Relaxed structures from a DFT study of these cases:
- Hf on Ru's site in RuAl (Pm-3m)
- Hf on Al's site in RuAl (Pm-3m)

They can include metastable forms and reference structures, such as a clean host or a free molecule. Learned potentials proposed many of the starting structures, and made any amorphous part.

A periodic cell (Al108HfRu107), relaxed in r2SCAN:
216
Lattice="8.9509 8.9509 8.9509 -8.9509 8.9509 -8.9509 -8.9509 -8.9509 8.9509" pbc="T T T"
Al -7.34 7.34 -7.34
Ru -8.951 5.951 -5.951
Ru -5.951 8.951 -5.951
Ru -5.929 5.929 -5.929
Al -10.437 4.465 -4.465
Al -7.465 4.465 -4.465
Al -4.475 4.475 -4.475
Al -7.464 7.464 -4.483
Al -4.465 7.465 -4.465
Al -4.465 10.437 -4.465
Ru -11.933 2.98 -2.98
Ru -8.951 2.977 -2.977
Ru -5.969 2.98 -2.98
Ru -3.022 3.022 -3.022
Ru -8.951 5.97 -2.979
Ru -5.971 5.971 -2.982
Ru -2.98 5.969 -2.98
Ru -5.97 8.951 -2.979
Ru -2.977 8.951 -2.977
Ru -2.98 11.933 -2.98
Al -1.611 1.611 -1.611
Al -13.434 1.487 -1.487
Al -10.444 1.489 -1.489
Al -7.458 1.489 -1.489
Al -4.468 1.487 -1.487
Al -10.443 4.475 -1.492
Al -7.459 4.475 -1.492
Al -4.486 4.486 -1.486
Al -1.487 4.468 -1.487
Al -7.462 7.462 -1.493
Al -4.475 7.459 -1.492
Al -1.489 7.458 -1.489
Al -4.475 10.443 -1.492
Al -1.489 10.444 -1.489
Al -1.487 13.434 -1.487
Ru -15.048 0 0
Ru -11.934 0 0
Ru -8.951 0 0
Ru -5.968 0 0
Ru -2.854 0 0
Hf 0 0 0
Ru 0 2.854 0
Ru -11.93 2.981 0
Ru -8.951 2.986 0
Ru -5.972 2.981 0
Ru -3 3 0
Ru -8.951 5.965 0
Ru -5.973 5.973 0
Ru -2.981 5.972 0
Ru 0 5.968 0
Ru -5.965 8.951 0
Ru -2.986 8.951 0
Ru 0 8.951 0
Ru -2.981 11.93 0
Ru 0 11.934 0
Ru 0 15.048 0
Al -13.434 -1.487 1.487
Al -10.444 -1.489 1.489
Al -7.458 -1.489 1.489
Al -4.468 -1.487 1.487
Al -13.434 1.487 1.487
Al -10.444 1.489 1.489
Al -7.458 1.489 1.489
Al -4.468 1.487 1.487
Al -10.443 4.475 1.492
Al -7.459 4.475 1.492
Al -4.486 4.486 1.486
Al -1.487 4.468 1.487
Al 1.487 4.468 1.487
Al -7.462 7.462 1.493
Al -4.475 7.459 1.492
Al -1.489 7.458 1.489
Al 1.489 7.458 1.489
Al -4.475 10.443 1.492
Al -1.489 10.444 1.489
Al 1.489 10.444 1.489
Al -1.487 13.434 1.487
Al 1.487 13.434 1.487
Al -1.611 -1.611 1.611
Al -1.611 1.611 1.611
Al 1.611 1.611 1.611
Ru 0 0 2.854
Ru -11.933 -2.98 2.98
Ru -8.951 -2.977 2.977
Ru -5.969 -2.98 2.98
Ru -3.022 -3.022 3.022
Ru -11.93 0 2.981
Ru -8.951 0 2.986
Ru -5.972 0 2.981
Ru -3 0 3
Ru -11.933 2.98 2.98
Ru -8.951 2.977 2.977
Ru -5.969 2.98 2.98
Ru -3.022 3.022 3.022
Ru 0 3 3
Ru 3.022 3.022 3.022
Ru -8.951 5.97 2.979
Ru -5.971 5.971 2.982
Ru -2.98 5.969 2.98
Ru 0 5.972 2.981
Ru 2.98 5.969 2.98
Ru -5.97 8.951 2.979
Ru -2.977 8.951 2.977
Ru 0 8.951 2.986
Ru 2.977 8.951 2.977
Ru -2.98 11.933 2.98
Ru 0 11.93 2.981
Ru 2.98 11.933 2.98
Al -10.437 -4.465 4.465
Al -7.465 -4.465 4.465
Al -4.475 -4.475 4.475
Al -10.443 -1.492 4.475
Al -7.459 -1.492 4.475
Al -4.486 -1.486 4.486
Al -1.487 -1.487 4.468
Al -10.443 1.492 4.475
Al -7.459 1.492 4.475
Al -4.486 1.486 4.486
Al -1.487 1.487 4.468
Al 1.487 1.487 4.468
Al -10.437 4.465 4.465
Al -7.465 4.465 4.465
Al -4.475 4.475 4.475
Al -1.486 4.486 4.486
Al 1.486 4.486 4.486
Al 4.475 4.475 4.475
Al -7.464 7.464 4.483
Al -4.465 7.465 4.465
Al -1.492 7.459 4.475
Al 1.492 7.459 4.475
Al 4.465 7.465 4.465
Al -4.465 10.437 4.465
Al -1.492 10.443 4.475
Al 1.492 10.443 4.475
Al 4.465 10.437 4.465
Ru -5.929 -5.929 5.929
Ru -5.929 5.929 5.929
Ru 5.929 5.929 5.929
Ru -8.951 -5.951 5.951
Ru -8.951 -2.979 5.97
Ru -5.971 -2.982 5.971
Ru -2.98 -2.98 5.969
Ru -8.951 0 5.965
Ru -5.973 0 5.973
Ru -2.981 0 5.972
Ru 0 0 5.968
Ru -8.951 2.979 5.97
Ru -5.971 2.982 5.971
Ru -2.98 2.98 5.969
Ru 0 2.981 5.972
Ru 2.98 2.98 5.969
Ru -8.951 5.951 5.951
Ru -2.982 5.971 5.971
Ru 0 5.973 5.973
Ru 2.982 5.971 5.971
Ru -5.951 8.951 5.951
Ru -2.979 8.951 5.97
Ru 0 8.951 5.965
Ru 2.979 8.951 5.97
Ru 5.951 8.951 5.951
Al -7.34 -7.34 7.34
Al -7.34 7.34 7.34
Al 7.34 7.34 7.34
Al -7.464 -4.483 7.464
Al -4.465 -4.465 7.465
Al -7.462 -1.493 7.462
Al -4.475 -1.492 7.459
Al -1.489 -1.489 7.458
Al -7.462 1.493 7.462
Al -4.475 1.492 7.459
Al -1.489 1.489 7.458
Al 1.489 1.489 7.458
Al -7.464 4.483 7.464
Al -4.465 4.465 7.465
Al -1.492 4.475 7.459
Al 1.492 4.475 7.459
Al 4.465 4.465 7.465
Al -4.483 7.464 7.464
Al -1.493 7.462 7.462
Al 1.493 7.462 7.462
Al 4.483 7.464 7.464
Ru -5.951 -5.951 8.951
Ru -5.97 -2.979 8.951
Ru -2.977 -2.977 8.951
Ru -5.965 0 8.951
Ru -2.986 0 8.951
Ru 0 0 8.951
Ru -5.97 2.979 8.951
Ru -2.977 2.977 8.951
Ru 0 2.986 8.951
Ru 2.977 2.977 8.951
Ru -5.951 5.951 8.951
Ru -2.979 5.97 8.951
Ru 0 5.965 8.951
Ru 2.979 5.97 8.951
Ru 5.951 5.951 8.951
Al -4.465 -4.465 10.437
Al -4.475 -1.492 10.443
Al -1.489 -1.489 10.444
Al -4.475 1.492 10.443
Al -1.489 1.489 10.444
Al 1.489 1.489 10.444
Al -4.465 4.465 10.437
Al -1.492 4.475 10.443
Al 1.492 4.475 10.443
Al 4.465 4.465 10.437
Ru -2.98 -2.98 11.933
Ru -2.981 0 11.93
Ru 0 0 11.934
Ru -2.98 2.98 11.933
Ru 0 2.981 11.93
Ru 2.98 2.98 11.933
Al -1.487 -1.487 13.434
Al -1.487 1.487 13.434
Al 1.487 1.487 13.434
Ru 0 0 15.048

A periodic cell (Al107HfRu108), relaxed in r2SCAN:
216
Lattice="8.9509 8.9509 8.9509 -8.9509 8.9509 -8.9509 -8.9509 -8.9509 8.9509" pbc="T T T"
Ru -8.953 5.964 -5.966
Ru -5.966 5.964 -5.966
Ru -5.923 8.907 -5.923
Al -7.459 4.475 -4.475
Al -7.459 7.442 -4.458
Al -4.455 7.439 -4.455
Al -4.458 10.443 -4.458
Ru -8.95 2.983 -2.984
Ru -5.968 2.983 -2.984
Ru -8.952 5.961 -2.978
Ru -5.966 5.961 -2.978
Ru -2.984 5.967 -2.984
Ru -5.966 8.949 -2.981
Ru -2.978 8.95 -2.978
Ru -2.978 11.935 -2.978
Al -10.442 1.492 -1.492
Al -7.459 1.492 -1.493
Al -4.476 1.492 -1.492
Al -10.442 4.474 -1.49
Al -7.459 4.473 -1.489
Al -4.476 4.474 -1.49
Al -1.512 4.496 -1.512
Al -7.459 7.459 -1.491
Al -4.477 7.461 -1.491
Al -1.49 7.46 -1.49
Al -4.475 10.443 -1.491
Al -1.489 10.443 -1.489
Al -1.49 13.426 -1.49
Ru -8.95 0.001 0.001
Ru -5.968 0.001 0.001
Ru -11.931 2.985 -0.002
Ru -8.95 2.983 0.001
Ru -5.968 2.983 0.001
Ru -2.987 2.985 -0.002
Ru -0.044 3.027 -0.044
Ru -8.95 5.967 0.001
Ru -5.968 5.967 0.001
Ru -2.99 5.973 -0.001
Ru -0.002 5.97 -0.002
Ru -5.968 8.952 0.001
Ru -2.984 8.952 0.001
Ru 0.001 8.952 0.001
Ru -2.984 11.934 0.001
Ru 0.001 11.934 0.001
Ru -0.002 14.915 -0.002
Al -10.442 -1.492 1.492
Al -7.459 -1.493 1.492
Al -4.476 -1.492 1.492
Al -13.415 1.492 1.492
Al -10.442 1.492 1.492
Al -7.459 1.492 1.492
Al -4.476 1.492 1.492
Al -1.504 1.492 1.492
Hf 1.492 1.492 1.492
Al -10.442 4.476 1.492
Al -7.459 4.476 1.492
Al -4.476 4.476 1.492
Al -1.509 4.493 1.492
Al 1.492 4.487 1.492
Al -7.459 7.458 1.492
Al -4.478 7.462 1.492
Al -1.492 7.459 1.492
Al 1.492 7.459 1.492
Al -4.475 10.443 1.492
Al -1.493 10.443 1.492
Al 1.492 10.443 1.492
Al -1.492 13.426 1.492
Al 1.492 13.426 1.492
Al 1.492 16.398 1.492
Ru -8.95 -2.984 2.983
Ru -5.968 -2.984 2.983
Ru -11.931 -0.002 2.985
Ru -8.95 0.001 2.983
Ru -5.968 0.001 2.983
Ru -2.987 -0.002 2.985
Ru -0.044 -0.044 3.027
Ru -11.931 2.985 2.985
Ru -8.95 2.983 2.983
Ru -5.968 2.983 2.983
Ru -2.987 2.985 2.985
Ru -0.044 3.027 3.027
Ru 3.027 3.027 3.027
Ru -8.95 5.967 2.983
Ru -5.968 5.967 2.983
Ru -2.99 5.973 2.984
Ru -0.002 5.97 2.985
Ru 2.985 5.97 2.985
Ru -5.968 8.952 2.983
Ru -2.984 8.952 2.983
Ru 0.001 8.952 2.983
Ru 2.983 8.952 2.983
Ru -2.984 11.934 2.983
Ru 0.001 11.934 2.983
Ru 2.983 11.934 2.983
Al -7.459 -4.475 4.475
Al -10.442 -1.49 4.474
Al -7.459 -1.489 4.473
Al -4.476 -1.49 4.474
Al -1.512 -1.512 4.496
Al -10.442 1.492 4.476
Al -7.459 1.492 4.476
Al -4.476 1.492 4.476
Al -1.509 1.492 4.493
Al 1.492 1.492 4.487
Al -10.442 4.474 4.474
Al -7.459 4.473 4.473
Al -4.476 4.474 4.474
Al -1.512 4.496 4.496
Al 1.492 4.493 4.493
Al 4.496 4.496 4.496
Al -7.459 7.459 4.475
Al -4.477 7.461 4.475
Al -1.49 7.46 4.474
Al 1.492 7.459 4.476
Al 4.474 7.46 4.474
Al -4.475 10.443 4.475
Al -1.489 10.443 4.473
Al 1.492 10.443 4.476
Al 4.473 10.443 4.473
Al -1.49 13.426 4.474
Al 4.474 13.426 4.474
Ru -8.953 -5.966 5.964
Ru -5.966 -5.966 5.964
Ru -8.952 -2.978 5.961
Ru -5.966 -2.978 5.961
Ru -2.984 -2.984 5.967
Ru -8.95 0.001 5.967
Ru -5.968 0.001 5.967
Ru -2.99 -0.001 5.973
Ru -0.002 -0.002 5.97
Ru -8.95 2.983 5.967
Ru -5.968 2.983 5.967
Ru -2.99 2.984 5.973
Ru -0.002 2.985 5.97
Ru 2.985 2.985 5.97
Ru -8.952 5.961 5.961
Ru -5.966 5.961 5.961
Ru -2.984 5.967 5.967
Ru -0.001 5.973 5.973
Ru 2.984 5.973 5.973
Ru 5.967 5.967 5.967
Ru -5.966 8.949 5.964
Ru -2.978 8.95 5.961
Ru 0.001 8.952 5.967
Ru 2.983 8.952 5.967
Ru 5.961 8.95 5.961
Ru -2.978 11.935 5.961
Ru 5.961 11.935 5.961
Al -7.459 -4.458 7.442
Al -4.455 -4.455 7.439
Al -7.459 7.442 7.442
Al -4.455 7.439 7.439
Al 7.439 7.439 7.439
Al -4.458 10.443 7.442
Al 7.442 10.443 7.442
Al -7.459 -1.491 7.459
Al -4.477 -1.491 7.461
Al -1.49 -1.49 7.46
Al -7.459 1.492 7.458
Al -4.478 1.492 7.462
Al -1.492 1.492 7.459
Al 1.492 1.492 7.459
Al -7.459 4.475 7.459
Al -4.477 4.475 7.461
Al -1.49 4.474 7.46
Al 1.492 4.476 7.459
Al 4.474 4.474 7.46
Al -1.491 7.461 7.461
Al 1.492 7.462 7.462
Al 4.475 7.461 7.461
Ru -5.923 -5.923 8.907
Ru -5.966 -2.981 8.949
Ru -5.966 5.964 8.949
Ru -5.923 8.907 8.907
Ru -2.981 8.949 8.949
Ru 5.964 8.949 8.949
Ru 8.907 8.907 8.907
Ru -2.978 -2.978 8.95
Ru -5.968 0.001 8.952
Ru -2.984 0.001 8.952
Ru 0.001 0.001 8.952
Ru -5.968 2.983 8.952
Ru -2.984 2.983 8.952
Ru 0.001 2.983 8.952
Ru 2.983 2.983 8.952
Ru -2.978 5.961 8.95
Ru 0.001 5.967 8.952
Ru 2.983 5.967 8.952
Ru 5.961 5.961 8.95
Al -4.458 -4.458 10.443
Al -4.475 -1.491 10.443
Al -1.489 -1.489 10.443
Al -4.475 1.492 10.443
Al -1.493 1.492 10.443
Al 1.492 1.492 10.443
Al -4.475 4.475 10.443
Al -1.489 4.473 10.443
Al 1.492 4.476 10.443
Al 4.473 4.473 10.443
Al -4.458 7.442 10.443
Al 7.442 7.442 10.443
Ru -2.978 -2.978 11.935
Ru -2.984 0.001 11.934
Ru 0.001 0.001 11.934
Ru -2.984 2.983 11.934
Ru 0.001 2.983 11.934
Ru 2.983 2.983 11.934
Ru -2.978 5.961 11.935
Ru 5.961 5.961 11.935
Al -1.49 -1.49 13.426
Al -1.492 1.492 13.426
Al 1.492 1.492 13.426
Al -1.49 4.474 13.426
Al 4.474 4.474 13.426
Ru -0.002 -0.002 14.915
Al 1.492 1.492 16.398
